Relaxed crystal structures

TlGeIBr2 (Cm), relaxed in r2SCAN+rVV10:
{"group": "Cm", "cell": {"a": 7.905, "b": 7.652, "c": 5.965, "beta": 86.4}, "sites": [["Tl", "2a", 0, 0, 0], ["Ge", "2a", 0.492, 0, 0.3865], ["I", "2a", 0.4621, 0, 0.8522], ["Br", "4b", 0.2094, 0.2546, 0.3462]]}

Cs2Ge2IBr5 (Pm), relaxed in r2SCAN+rVV10:
{"group": "Pm", "cell": {"a": 8.005, "b": 7.86, "c": 5.756, "beta": 88.68}, "sites": [["Cs", "1a", 0, 0, 0], ["Cs", "1b", 0.505, 0.5, 0.0008], ["Ge", "1a", 0.5339, 0, 0.5051], ["Ge", "1b", 0.0319, 0.5, 0.5313], ["I", "1a", 0.4947, 0, 1.0005], ["Br", "1b", 1.0041, 0.5, 0.9739], ["Br", "2c", 0.2436, 0.2603, 0.5048], ["Br", "2c", 0.745, 0.7594, 0.4932]]}

RbGeIBr2 (Pmc21), relaxed in r2SCAN+rVV10:
{"group": "Pmc2_1", "cell": {"a": 5.925, "b": 7.666, "c": 7.83}, "sites": [["Rb", "2b", 0.5, 0.7523, 0.99], ["Ge", "2a", 0, 0.2376, 0.0269], ["I", "2b", 0.5, 0.2517, 0.9872], ["Br", "2a", 0, 0.4191, 0.297], ["Br", "2a", 0, 0.9437, 0.1705]]}

RbGeIBr2 (Amm2), relaxed in r2SCAN+rVV10:
{"group": "Amm2", "cell": {"a": 5.854, "b": 7.779, "c": 7.947}, "sites": [["Rb", "2a", 0, 0, 0], ["Ge", "2b", 0.5, 0, 0.5345], ["I", "2a", 0, 0, 0.4954], ["Br", "4e", 0.5, 0.2584, 0.2461]]}

CsGeIBr2 (Amm2), relaxed in r2SCAN+rVV10:
{"group": "Amm2", "cell": {"a": 5.86, "b": 7.906, "c": 8.047}, "sites": [["Cs", "2a", 0, 0, 0], ["Ge", "2b", 0.5, 0, 0.5381], ["I", "2a", 0, 0, 0.4962], ["Br", "4e", 0.5, 0.2616, 0.246]]}

CsGeI2Br (Pm), relaxed in r2SCAN+rVV10:
{"group": "Pm", "cell": {"a": 5.932, "b": 5.881, "c": 5.652, "beta": 88.89}, "sites": [["Cs", "1a", 0, 0, 0], ["Ge", "1b", 0.5261, 0.5, 0.5454], ["I", "1a", 0.4973, 0, 0.4976], ["I", "1b", 0.9952, 0.5, 0.4986], ["Br", "1b", 0.5049, 0.5, 0.9859]]}

CsGeIBr2 (Cmcm), relaxed in r2SCAN+rVV10:
{"group": "Cmcm", "cell": {"a": 7.901, "b": 8.026, "c": 11.758}, "sites": [["Cs", "4b", 0, 0.5, 0], ["Ge", "4c", 0, 0.0317, 0.25], ["I", "4a", 0, 0, 0], ["Br", "8g", 0.2386, 0.241, 0.25]]}

CsGeIBr2 (P31), relaxed in r2SCAN+rVV10:
{"group": "P3_1", "cell": {"a": 7.985, "c": 10.201}, "sites": [["Cs", "3a", 0.3561, 0.0179, 0], ["Ge", "3a", 0.3114, 0.9736, 0.5329], ["I", "3a", 0.6629, 0.1354, 0.6622], ["Br", "3a", 0.1648, 0.117, 0.6858], ["Br", "3a", 0.1658, 0.6438, 0.6405]]}

CsGeIBr2 (P212121), relaxed in r2SCAN+rVV10:
{"group": "P2_12_12_1", "cell": {"a": 9.884, "b": 4.384, "c": 16.663}, "sites": [["Cs", "4a", 0.4137, 0.236, 0.9151], ["Ge", "4a", 0.1699, 0.2979, 0.6843], ["I", "4a", 0.9738, 0.7326, 0.6348], ["Br", "4a", 0.2912, 0.265, 0.5472], ["Br", "4a", 0.334, 0.7165, 0.7437]]}
